Relaxed surfaces of Y2Mg2Os (I4/mmm)

Miller indices refer to the conventional cell with roughly a = 3.4 Å, c = 20.3 Å. A slab's termination, or an adsorbate's site, needn't be the most stable one. Unless it was free, the lattice is the bulk crystal's, which may come from another functional.

A (001) slab with OsY2 beyond the crystal's formula (Mg2Os2Y4), relaxed in r2SCAN+rVV10:
8
Lattice="3.4176 0 0 0 3.4176 0 0 0 28.7234" pbc="T T F"
Y 0 0 7.683
Os 1.709 1.709 9.271
Y 0 0 10.959
Mg 1.709 1.709 13.424
Mg 0 0 15.299
Y 1.709 1.709 17.764
Os 0 0 19.452
Y 1.709 1.709 21.041

A (001) slab with Mg4 beyond the crystal's formula (Mg6OsY2), relaxed in r2SCAN+rVV10:
9
Lattice="3.4176 0 0 0 3.4176 0 0 0 32.2979" pbc="T T F"
Mg 0 0 8.092
Mg 1.709 1.709 10.022
Mg 0 0 11.974
Y 1.709 1.709 14.504
Os 0 0 16.149
Y 1.709 1.709 17.794
Mg 0 0 20.324
Mg 1.709 1.709 22.275
Mg 0 0 24.206
